Relaxed structures from a DFT study of an O vacancy near the interface of amorphous HfO2 on amorphous InGaZn4O7

They can include metastable forms and reference structures, such as a clean host or a free molecule. Learned potentials proposed many of the starting structures, and made any amorphous part.

A periodic cell (Ga11Hf40In11O156Zn44, charge +2), relaxed in r2SCAN:
262
Lattice="11 0 0 0 11 0 0 0 26.5684" pbc="T T T"
O 4.412 8.595 0.108
O 10.951 7.118 0.591
O 2.961 6.45 0.666
In 1.487 2.544 0.855
O 6.776 8.951 0.93
O 9.706 9.488 0.939
Zn 0.123 10.807 1.033
Zn 7.311 7.095 1.128
O 6.141 5.547 1.345
Zn 2.837 8.367 1.34
O 1.849 9.966 1.408
Zn 5.787 1.834 1.529
O 1.282 4.497 1.505
O 5.162 10.986 1.509
In 7.961 10.524 1.591
O 10.806 1.583 1.99
Zn 4.364 5.926 2.005
Zn 3.299 0.066 2.121
Zn 10.189 7.95 2.222
O 7.695 1.458 2.292
O 2.586 1.854 2.511
O 8.829 4.103 2.518
Zn 5.511 9.186 2.465
Ga 9.226 2.34 2.711
O 5.25 3.306 2.665
Zn 6.846 4.338 2.714
O 4.229 7.822 2.822
O 8.435 7.201 2.853
Zn 1.491 5.177 3.265
O 7.044 9.925 3.58
Zn 0.884 1.869 3.682
O 3.418 5.476 3.731
O 0.124 6.514 3.676
In 3.652 3.139 3.917
In 9.126 5.558 3.979
O 10.225 9.141 4
O 3.95 10.511 3.955
Zn 5.758 0.147 4.432
Zn 8.198 8.586 4.373
O 9.829 1.924 4.47
O 1.607 3.529 4.462
Ga 3.665 7.209 4.49
O 7.161 4.795 4.637
Zn 10.105 10.972 4.732
O 2.178 8.374 4.809
Ga 0.384 7.915 4.862
O 1.175 0.389 5.055
O 5.024 1.926 5.081
Ga 2.652 10.153 5.144
Zn 6.304 3.281 5.487
O 9.863 5.008 5.87
O 4.862 7.26 5.892
Zn 0.892 4.526 6.024
Zn 6.493 6.005 6.04
O 7.798 7.524 5.976
Zn 9.383 3.058 6.096
O 8.998 10.566 6.237
O 6.079 10.669 6.386
Ga 1.206 1.441 6.64
O 2.076 5.882 6.575
O 10.875 7.854 6.614
Zn 6.124 8.696 6.669
Zn 4.467 1.03 6.792
O 7.645 2.418 6.807
O 5.356 4.513 6.868
O 3.248 10.335 6.879
Ga 7.634 0.515 6.986
O 0.148 2.922 7.028
O 2.816 2.099 7.088
Zn 3.907 5.763 7.16
In 9.261 6.577 7.358
Zn 10.154 9.55 7.403
O 0.452 0.098 7.738
Zn 1.472 7.121 7.925
O 7.617 5.432 8.144
O 5.139 1.917 8.55
In 6.48 3.594 8.466
O 6.292 8.205 8.532
Ga 2.46 10.242 8.525
O 10.779 5.679 8.721
O 7.633 0.219 8.79
Zn 0.472 3.816 8.82
O 3.472 6.759 8.834
O 9.322 8.379 8.791
O 1.422 8.79 8.94
Zn 3.257 2.391 8.988
Ga 0.216 0.888 9.408
Zn 5.676 0.438 9.64
Zn 4.532 8.232 9.636
O 4.094 10.122 9.633
O 2.064 0.749 9.687
O 10.408 2.459 9.793
O 2.211 3.793 9.796
In 6.683 6.405 9.759
In 7.645 9.308 9.89
O 5.293 4.817 10.164
In 10.826 8.865 10.344
Zn 8.27 1.334 10.388
O 10.114 10.827 10.374
O 7.305 3.064 10.466
In 3.277 5.531 10.513
Ga 10.269 5.878 10.481
O 8.438 6.073 10.945
O 6.155 8.066 11.031
O 6.872 10.976 11.125
O 0.472 7.074 11.168
O 4.06 1.909 11.358
In 3.247 10.949 11.439
Zn 5.546 3.223 11.474
Zn 8.427 4.195 11.626
O 3.713 7.368 11.636
O 8.948 8.844 11.559
O 10.469 4.476 11.682
Zn 10.689 2.533 11.762
Zn 2.447 2.918 11.818
O 1.518 9.869 11.948
Zn 1.993 8.002 12.162
O 9.064 1.533 12.326
O 2.396 4.809 12.342
Zn 9.412 10.6 12.268
Zn 8.296 7.36 12.586
Ga 5.12 8.086 12.669
O 1.117 1.831 12.83
O 4.601 10.02 12.83
Zn 6.436 10.799 12.972
Zn 0.549 5.465 13.084
O 5.242 4.004 13.29
O 6.545 7.048 13.458
O 8.249 4.063 13.564
Zn 1.023 10.775 13.701
O 6.564 1.614 13.794
O 1.414 7.157 13.782
Ga 8.314 2.239 13.905
Zn 3.54 4.811 13.875
Zn 6.603 5.138 13.947
O 9.589 6.584 13.887
O 10.193 9.926 13.912
O 3.147 2.721 14.268
O 7.165 9.579 14.307
Zn 10.717 8.08 14.364
O 0.022 4.187 14.616
O 4.507 8.085 14.62
Hf 5.001 2.362 14.844
Hf 1.257 2.602 14.917
O 2.264 9.711 14.892
Zn 4.198 10.107 14.862
O 9.332 1.477 15.222
Hf 9.351 5.158 15.348
Hf 2.568 7.638 15.419
Hf 8.754 10.306 15.414
O 0.967 0.789 15.502
O 3.053 5.651 15.519
Hf 6.57 7.803 15.542
O 7.335 5.865 15.638
O 4.757 0.661 15.945
O 5.139 3.796 16.142
O 8.477 8.321 16.143
O 8.199 3.705 16.233
O 0.66 7.933 16.16
O 7.503 0.48 16.532
O 1.917 3.235 16.739
O 10.255 9.966 16.672
O 5.811 9.139 16.921
Hf 1.324 10.225 16.852
O 5.428 6.586 17.019
O 9.85 5.983 17.095
O 2.942 8.752 17.155
Hf 8.739 2.038 17.276
Hf 3.372 4.63 17.285
Hf 6.67 4.75 17.437
Hf 10.135 7.976 17.516
Hf 5.856 0.084 17.693
O 1.96 0.665 18.024
O 10.285 3.495 18.067
Hf 4.503 7.931 18.192
O 10.194 1.006 18.303
O 7.284 2.906 18.383
O 2.99 6.272 18.376
Hf 0.931 2.276 18.496
O 4.939 4.309 18.565
O 0.423 9.307 18.654
O 7.747 5.857 18.764
O 8.778 8.661 18.932
O 7.53 0.332 18.987
O 4.789 9.866 18.988
O 5.08 1.488 19.178
O 2.352 3.824 19.151
Hf 9.633 5.105 19.206
O 0.229 6.735 19.262
Hf 9.373 10.597 19.598
O 5.644 7.406 19.844
Hf 4.217 3.229 20.132
Hf 1.822 5.664 20.147
Hf 7.687 7.662 20.311
Hf 7.256 2.014 20.37
O 8.698 3.648 20.419
Hf 1.115 8.818 20.433
O 0.685 1.985 20.497
O 2.427 10.335 20.607
Hf 4.391 10.974 20.579
O 2.726 7.545 20.704
O 10.996 4.641 20.757
O 9.026 1.136 20.852
O 9.002 6.385 20.977
O 5.917 3.422 21.13
O 10.893 10.352 21.065
O 3.383 1.674 21.217
O 3.532 4.927 21.237
O 8.369 9.515 21.29
O 6.197 0.515 21.423
Hf 10.082 2.749 21.578
Hf 4.714 7.371 21.698
Hf 1.616 0.752 21.892
O 4.742 9.438 21.894
O 10.985 7.962 22.069
O 6.739 7.969 22.169
O 1.401 5.894 22.362
Hf 10.2 5.902 22.541
O 5.76 5.875 22.646
O 7.836 2.52 22.674
Hf 6.639 10.02 22.704
O 1.683 3.145 22.902
Hf 9.939 9.856 22.885
O 10.848 1.137 22.963
Hf 6.54 4.06 23.016
O 1.585 9.714 23.04
O 10.297 3.938 23.23
Hf 2.894 4.58 23.175
O 3.602 7.321 23.395
O 8.279 5.468 23.494
Hf 1.569 7.682 23.479
O 4.612 3.463 23.646
O 8.313 10.872 23.554
O 2.404 0.955 23.821
O 8.883 8.233 23.787
Hf 7.13 7.077 24.119
O 5.733 0.601 24.247
Hf 0.515 2.448 24.524
O 10.97 6.719 24.513
O 6.102 8.896 24.497
Hf 7.764 1.48 24.656
O 10.763 9.707 24.81
Hf 4.08 1.866 24.888
Zn 9.131 4.123 24.942
O 2.453 5.671 24.853
O 7.175 3.545 25
O 9.545 2.084 25.136
Hf 1.848 10.413 25.054
O 5.626 6.091 25.262
O 2.138 8.385 25.314
Hf 3.932 7.12 25.473
O 2.393 2.941 25.555
Hf 9.858 8.102 25.681
O 3.677 0.018 25.801
O 10.984 4.103 25.765
O 8.189 7.017 25.946
O 0.837 0.904 26.07
Hf 5.579 10.175 26.052
O 7.324 0.326 26.287
Zn 5.914 4.387 26.29
O 5.084 2.611 26.436
Hf 1.087 5.649 26.418

A periodic cell (Ga11Hf40In11O156Zn44, charge +1, net moment 1 μB), relaxed in r2SCAN:
262
Lattice="11 0 0 0 11 0 0 0 26.5684" pbc="T T T"
O 4.417 8.588 0.088
O 10.949 7.11 0.587
O 2.966 6.437 0.659
In 1.477 2.548 0.858
O 6.77 8.949 0.929
O 9.702 9.479 0.937
Zn 0.101 10.815 1.034
Zn 7.308 7.093 1.134
O 6.138 5.545 1.335
Zn 2.85 8.361 1.337
O 1.869 9.978 1.263
Zn 5.773 1.832 1.537
O 1.276 4.501 1.502
O 5.159 10.981 1.496
In 7.958 10.518 1.601
O 10.791 1.582 1.984
Zn 4.358 5.898 2.011
Zn 3.289 0.064 2.097
Zn 10.181 7.937 2.227
O 7.68 1.458 2.285
O 2.571 1.842 2.506
O 8.814 4.102 2.506
Zn 5.504 9.182 2.472
O 5.214 3.323 2.635
Ga 9.21 2.341 2.713
Zn 6.828 4.33 2.714
O 8.422 7.201 2.847
O 4.216 7.816 2.808
Zn 1.476 5.177 3.27
O 7.035 9.922 3.575
Zn 0.868 1.869 3.684
O 3.406 5.471 3.725
O 0.111 6.519 3.661
In 3.641 3.132 3.927
O 3.936 10.505 3.93
In 9.11 5.555 3.978
O 10.221 9.14 3.987
Zn 5.749 0.145 4.428
Zn 8.196 8.589 4.381
O 9.818 1.922 4.465
O 1.591 3.529 4.452
Ga 3.65 7.202 4.486
O 7.145 4.793 4.627
Zn 10.098 10.969 4.729
O 2.167 8.378 4.782
Ga 0.375 7.912 4.861
O 1.167 0.385 5.046
O 5.024 1.921 5.067
Ga 2.646 10.152 5.137
Zn 6.301 3.276 5.501
O 9.86 5.004 5.864
O 4.852 7.259 5.881
Zn 0.885 4.527 6.022
Zn 6.484 6.002 6.039
O 7.789 7.519 5.971
Zn 9.377 3.058 6.098
O 8.983 10.545 6.223
O 6.068 10.666 6.379
Ga 1.201 1.438 6.634
O 2.074 5.891 6.551
O 10.874 7.854 6.612
Zn 6.117 8.691 6.664
Zn 4.468 1.025 6.789
O 7.643 2.409 6.803
O 5.351 4.509 6.869
O 3.241 10.332 6.871
Ga 7.629 0.507 6.978
O 0.145 2.921 7.026
O 2.815 2.103 7.059
Zn 3.9 5.76 7.156
In 9.257 6.574 7.357
Zn 10.149 9.548 7.4
O 0.443 0.098 7.732
Zn 1.467 7.11 7.928
O 7.622 5.423 8.144
In 6.481 3.586 8.471
O 6.285 8.199 8.528
Ga 2.463 10.234 8.524
O 5.126 1.91 8.551
O 10.791 5.683 8.724
O 7.63 0.214 8.784
Zn 0.463 3.812 8.818
O 3.457 6.751 8.832
O 9.32 8.38 8.791
O 1.421 8.786 8.944
Zn 3.247 2.398 8.96
Ga 0.219 0.887 9.405
Zn 5.678 0.43 9.634
Zn 4.532 8.22 9.622
O 4.095 10.112 9.633
O 2.069 0.75 9.678
O 10.398 2.455 9.794
O 2.202 3.778 9.805
In 6.68 6.394 9.758
In 7.639 9.301 9.886
O 5.287 4.807 10.176
In 10.819 8.86 10.339
Zn 8.276 1.335 10.378
O 10.121 10.828 10.38
O 7.306 3.059 10.482
In 3.276 5.521 10.515
Ga 10.27 5.874 10.481
O 8.439 6.072 10.953
O 6.152 8.064 11.032
O 6.879 10.978 11.124
O 0.463 7.074 11.187
O 4.062 1.9 11.404
In 3.255 10.944 11.438
Zn 5.54 3.215 11.477
Zn 8.426 4.193 11.631
O 8.945 8.845 11.563
O 10.467 4.474 11.69
O 3.711 7.354 11.651
Zn 10.687 2.531 11.759
Zn 2.437 2.911 11.799
O 1.523 9.873 11.96
Zn 1.992 8.002 12.155
O 9.067 1.532 12.336
Zn 9.41 10.6 12.264
O 2.387 4.799 12.352
Zn 8.296 7.356 12.58
Ga 5.121 8.083 12.664
O 1.11 1.839 12.847
O 4.609 10.01 12.839
Zn 6.441 10.797 12.967
Zn 0.555 5.466 13.079
O 5.247 3.998 13.31
O 6.545 7.051 13.466
O 8.258 4.067 13.581
Zn 1.027 10.783 13.699
O 6.572 1.605 13.813
O 1.417 7.162 13.789
Ga 8.318 2.24 13.906
Zn 3.538 4.806 13.875
Zn 6.608 5.141 13.946
O 9.584 6.593 13.901
O 10.193 9.934 13.917
O 3.146 2.723 14.295
O 7.159 9.58 14.32
Zn 10.721 8.087 14.355
O 0.026 4.198 14.633
O 4.507 8.083 14.638
Hf 5.005 2.362 14.848
Hf 1.254 2.604 14.917
O 2.267 9.716 14.905
Zn 4.202 10.11 14.856
O 9.332 1.486 15.234
Hf 9.353 5.163 15.352
Hf 2.571 7.637 15.42
Hf 8.751 10.311 15.412
O 0.966 0.793 15.513
O 3.057 5.65 15.527
Hf 6.569 7.803 15.543
O 7.334 5.866 15.646
O 4.761 0.657 15.954
O 8.477 8.325 16.149
O 5.144 3.787 16.159
O 0.66 7.944 16.164
O 8.205 3.714 16.254
O 7.505 0.482 16.541
O 10.249 9.973 16.673
O 1.915 3.235 16.75
Hf 1.321 10.225 16.85
O 5.815 9.133 16.932
O 5.429 6.579 17.028
O 9.855 5.987 17.108
O 2.936 8.743 17.169
Hf 8.742 2.038 17.282
Hf 3.378 4.622 17.286
Hf 6.673 4.75 17.445
Hf 10.127 7.985 17.509
Hf 5.858 0.08 17.696
O 1.966 0.657 18.03
O 10.292 3.496 18.077
Hf 4.503 7.927 18.195
O 10.199 1.007 18.307
O 7.285 2.901 18.394
O 2.994 6.261 18.384
Hf 0.939 2.27 18.497
O 4.942 4.305 18.577
O 0.403 9.32 18.659
O 7.751 5.855 18.776
O 8.775 8.658 18.933
O 7.535 0.326 18.994
O 4.789 9.86 18.992
O 5.075 1.48 19.181
O 2.36 3.812 19.16
Hf 9.641 5.105 19.21
O 0.248 6.751 19.283
Hf 9.383 10.592 19.6
O 5.648 7.403 19.845
Hf 4.222 3.216 20.135
Hf 1.834 5.657 20.149
Hf 7.692 7.654 20.311
Hf 7.266 2.009 20.377
O 8.708 3.647 20.424
Hf 1.111 8.797 20.424
O 0.7 1.971 20.5
O 2.43 10.316 20.617
Hf 4.392 10.963 20.584
O 0.01 4.633 20.749
O 2.735 7.541 20.706
O 9.039 1.134 20.852
O 9.014 6.383 20.981
O 5.921 3.414 21.132
O 10.902 10.341 21.071
O 3.389 1.659 21.234
O 3.54 4.921 21.24
O 8.379 9.511 21.292
O 6.202 0.507 21.42
Hf 10.101 2.745 21.573
Hf 4.72 7.367 21.698
Hf 1.621 0.731 21.905
O 4.749 9.432 21.9
O 10.994 7.959 22.07
O 6.746 7.965 22.167
O 1.407 5.888 22.361
Hf 10.207 5.9 22.548
O 5.77 5.87 22.636
O 7.834 2.512 22.672
Hf 6.651 10.017 22.703
O 1.689 3.136 22.9
Hf 9.951 9.85 22.892
O 10.848 1.133 22.958
Hf 6.546 4.055 23.018
O 1.587 9.711 23.067
O 10.304 3.935 23.223
Hf 2.897 4.572 23.174
O 3.611 7.316 23.397
O 8.286 5.463 23.495
Hf 1.579 7.679 23.48
O 4.618 3.458 23.643
O 8.324 10.868 23.553
O 2.379 0.949 23.847
O 8.894 8.224 23.783
Hf 7.137 7.073 24.117
O 5.746 0.596 24.238
Hf 0.527 2.431 24.524
O 10.973 6.713 24.509
O 6.122 8.894 24.493
Hf 7.767 1.473 24.657
O 2.456 5.66 24.847
O 10.76 9.706 24.824
Hf 4.081 1.86 24.884
Zn 9.142 4.112 24.939
O 7.184 3.54 24.999
O 9.551 2.08 25.128
Hf 1.854 10.398 25.105
O 5.632 6.078 25.248
O 2.133 8.359 25.32
Hf 3.937 7.103 25.474
O 2.404 2.937 25.56
Hf 9.859 8.098 25.686
O 3.697 0.013 25.787
O 10.995 4.095 25.758
O 8.186 7.019 25.945
Hf 5.593 10.168 26.05
O 0.829 0.912 26.073
O 7.341 0.312 26.282
Zn 5.925 4.378 26.294
O 5.098 2.596 26.422
Hf 1.091 5.648 26.415

A periodic cell (Ga11Hf40In11O156Zn44), relaxed in r2SCAN:
262
Lattice="11 0 0 0 11 0 0 0 26.5684" pbc="T T T"
O 4.402 8.594 0.154
O 10.954 7.103 0.557
O 2.955 6.469 0.676
In 1.469 2.502 0.855
O 6.786 8.958 0.924
O 9.725 9.483 0.882
Zn 7.354 7.098 1.122
Zn 0.16 10.772 1.068
O 6.187 5.536 1.315
Zn 5.914 1.777 1.44
O 1.281 4.464 1.486
Zn 2.868 8.355 1.456
O 1.877 9.956 1.467
O 5.174 10.965 1.525
In 8 10.501 1.599
Zn 4.442 6.005 1.966
O 10.87 1.554 2.052
Zn 3.331 0.054 2.154
Zn 10.175 7.923 2.181
O 7.821 1.429 2.329
O 2.641 1.858 2.477
Zn 5.546 9.145 2.507
O 5.433 3.224 2.601
O 8.931 4.119 2.664
Zn 6.956 4.357 2.683
Ga 9.315 2.353 2.803
O 8.437 7.251 2.79
O 4.263 7.793 2.896
Zn 1.474 5.16 3.232
O 3.461 5.407 3.587
O 0.132 6.523 3.645
O 7.041 9.951 3.597
Zn 1.005 1.841 3.726
In 3.756 3.207 3.744
O 10.257 9.193 3.922
O 3.987 10.595 4.016
In 9.087 5.703 4.111
Zn 5.783 0.225 4.417
O 1.738 3.518 4.457
O 2.181 8.402 4.524
Zn 8.234 8.711 4.47
O 9.972 1.901 4.555
O 7.134 4.885 4.604
Ga 3.573 7.054 4.569
Zn 10.143 10.96 4.748
Ga 0.41 7.972 4.765
O 1.264 0.317 5.102
O 5.048 2.068 5.054
Ga 2.731 10.059 5.176
Zn 6.408 3.363 5.457
O 8.319 7.207 5.678
O 4.965 7.276 5.825
Zn 1.094 4.689 5.949
O 10.079 4.964 5.865
Zn 6.641 6.156 6.072
O 8.864 10.391 6.099
Zn 9.595 3.082 6.169
O 2.374 6.154 6.155
O 5.968 10.839 6.416
O 0.095 7.962 6.577
Ga 1.183 1.382 6.652
O 7.772 2.425 6.748
Zn 4.666 1.351 6.8
O 5.405 4.523 6.836
Zn 5.284 8.976 6.847
Ga 7.662 0.503 6.938
O 3.263 9.482 6.887
O 0.53 3.05 7.001
Zn 4.054 5.823 7.151
In 9.515 6.555 7.344
O 2.845 1.117 7.397
Zn 10.176 9.59 7.375
Zn 1.94 7.706 7.544
O 0.04 0.358 7.684
O 7.663 5.54 7.975
In 6.56 3.68 8.425
O 6.233 8.313 8.413
O 5.144 2.09 8.545
Ga 2.668 10.479 8.486
O 10.796 5.543 8.721
O 3.447 6.881 8.701
O 9.364 8.403 8.738
O 7.636 0.282 8.751
Zn 0.894 3.895 8.841
O 1.419 9.142 8.843
Zn 3.186 2.506 9.271
Ga 0.219 0.974 9.424
Zn 5.693 0.581 9.623
In 6.76 6.492 9.607
O 4.178 10.236 9.628
Zn 4.53 8.281 9.697
O 2.027 0.816 9.824
O 10.695 2.656 9.813
In 7.663 9.373 9.82
O 5.34 4.933 10
In 3.2 5.416 10.274
In 10.889 8.979 10.301
Zn 8.242 1.37 10.435
O 7.357 3.147 10.414
Ga 10.324 5.902 10.444
O 10.063 10.939 10.36
O 8.474 6.114 10.853
O 6.248 8.046 10.93
O 6.869 0.041 11.1
O 4.033 2.159 11.052
O 0.511 7.155 11.052
Zn 5.552 3.403 11.355
In 3.311 0.023 11.537
O 3.746 7.269 11.479
O 8.961 8.911 11.5
Zn 8.451 4.278 11.629
O 10.471 4.573 11.738
Zn 10.764 2.635 11.764
O 1.552 9.87 11.943
Zn 2.057 7.998 12.062
O 2.412 4.736 12.18
Zn 9.44 10.664 12.249
O 9.08 1.624 12.3
Zn 2.725 2.73 12.41
Zn 8.277 7.404 12.501
Ga 5.155 7.973 12.547
O 4.718 9.775 12.597
Zn 6.392 10.793 12.949
O 1.018 1.869 12.979
Zn 0.628 5.47 13.064
O 5.155 3.993 13.196
O 6.516 6.999 13.393
O 3.723 0.963 13.457
O 8.201 4.115 13.554
O 1.454 7.166 13.705
Zn 1.052 10.877 13.698
O 6.561 1.609 13.827
Zn 3.508 4.993 13.798
Ga 8.283 2.287 13.88
O 9.529 6.694 13.867
O 10.207 9.987 13.883
Zn 6.502 5.082 13.963
Zn 10.761 8.128 14.271
O 7.16 9.568 14.276
O 2.934 3.167 14.436
O 10.951 4.309 14.635
O 4.494 8.133 14.625
Zn 4.077 10.261 14.571
Hf 4.812 2.211 14.699
O 2.202 9.74 14.899
Hf 1.099 2.691 15.007
O 9.341 1.544 15.191
Hf 9.284 5.277 15.324
Hf 2.568 7.713 15.397
Hf 8.741 10.309 15.374
O 3.058 5.747 15.51
Hf 6.503 7.832 15.501
O 0.97 0.846 15.6
O 7.26 5.891 15.603
O 4.759 0.664 16.023
O 5.073 3.759 16.057
O 0.625 7.919 16.108
O 8.452 8.341 16.121
O 8.203 3.763 16.224
O 7.54 0.457 16.54
O 10.248 9.987 16.623
O 1.81 3.297 16.829
Hf 1.313 10.267 16.865
O 5.377 6.553 17.011
O 5.835 9.092 16.964
O 9.812 6.016 17.121
Hf 8.74 2.068 17.219
Hf 3.368 4.609 17.189
O 2.894 8.738 17.182
Hf 6.598 4.703 17.37
Hf 10.097 8.019 17.453
Hf 5.846 0.05 17.663
O 1.945 0.68 18.085
O 10.246 3.499 18.07
Hf 4.467 7.9 18.186
O 10.152 1.013 18.299
O 7.239 2.837 18.322
O 2.988 6.215 18.374
Hf 0.9 2.281 18.528
O 4.897 4.248 18.526
O 0.345 9.355 18.633
O 7.681 5.787 18.741
O 8.755 8.635 18.922
O 7.486 0.251 19.01
O 4.737 9.852 18.967
O 5.085 1.467 19.21
O 2.323 3.783 19.222
Hf 9.564 5.095 19.19
O 0.281 6.806 19.328
Hf 9.351 10.581 19.568
O 5.628 7.399 19.837
Hf 4.189 3.204 20.111
Hf 1.832 5.647 20.121
Hf 7.204 1.961 20.309
Hf 7.657 7.666 20.304
O 8.644 3.61 20.378
Hf 1.061 8.746 20.377
O 0.627 1.974 20.529
O 2.389 10.286 20.569
Hf 4.351 10.94 20.56
O 10.938 4.644 20.749
O 2.729 7.545 20.67
O 8.976 1.096 20.846
O 8.971 6.375 20.948
O 5.901 3.381 21.122
O 10.87 10.316 21.051
O 3.332 1.639 21.197
O 3.574 4.971 21.214
O 8.345 9.491 21.289
O 6.157 0.494 21.434
Hf 10.001 2.717 21.579
Hf 4.688 7.345 21.678
Hf 1.579 0.69 21.853
O 4.703 9.415 21.897
O 10.953 7.957 22.066
O 6.704 7.961 22.171
O 1.399 5.902 22.336
Hf 10.213 5.873 22.486
O 5.753 5.852 22.648
O 7.869 2.512 22.681
Hf 6.587 10.017 22.723
Hf 9.886 9.842 22.853
O 10.834 1.125 22.954
O 1.737 3.224 22.963
Hf 6.548 4.038 22.984
O 1.622 9.705 23.018
O 10.302 3.915 23.213
Hf 2.957 4.649 23.165
O 3.574 7.252 23.376
O 8.279 5.46 23.458
Hf 1.546 7.689 23.459
O 4.629 3.453 23.641
O 8.28 10.858 23.566
O 2.357 0.969 23.801
O 8.84 8.236 23.783
Hf 7.107 7.052 24.104
O 5.729 0.57 24.242
Hf 0.541 2.445 24.495
O 10.966 6.704 24.485
O 6.053 8.865 24.516
Hf 7.764 1.481 24.663
O 10.771 9.662 24.751
Hf 4.064 1.859 24.868
Zn 9.141 4.116 24.912
O 2.469 5.649 24.883
O 7.182 3.549 24.984
Hf 1.836 10.409 25.024
O 9.549 2.072 25.12
O 5.596 6.089 25.261
O 2.15 8.389 25.286
Hf 3.912 7.143 25.485
O 2.4 2.892 25.592
Hf 9.852 8.079 25.648
O 10.989 4.088 25.747
O 3.667 0.001 25.774
O 8.187 6.987 25.919
O 0.816 0.867 26.067
Hf 5.566 10.164 26.073
O 7.289 0.374 26.331
Zn 5.909 4.378 26.273
O 5.106 2.583 26.394
Hf 1.092 5.628 26.416
